Relaxed crystal structures

CrIr2Zn (P4/mmm), relaxed in r2SCAN:
{"group": "P4/mmm", "cell": {"a": 2.769, "c": 7.091}, "sites": [["Cr", "1a", 0, 0, 0], ["Ir", "2h", 0.5, 0.5, 0.245], ["Zn", "1b", 0, 0, 0.5]]}
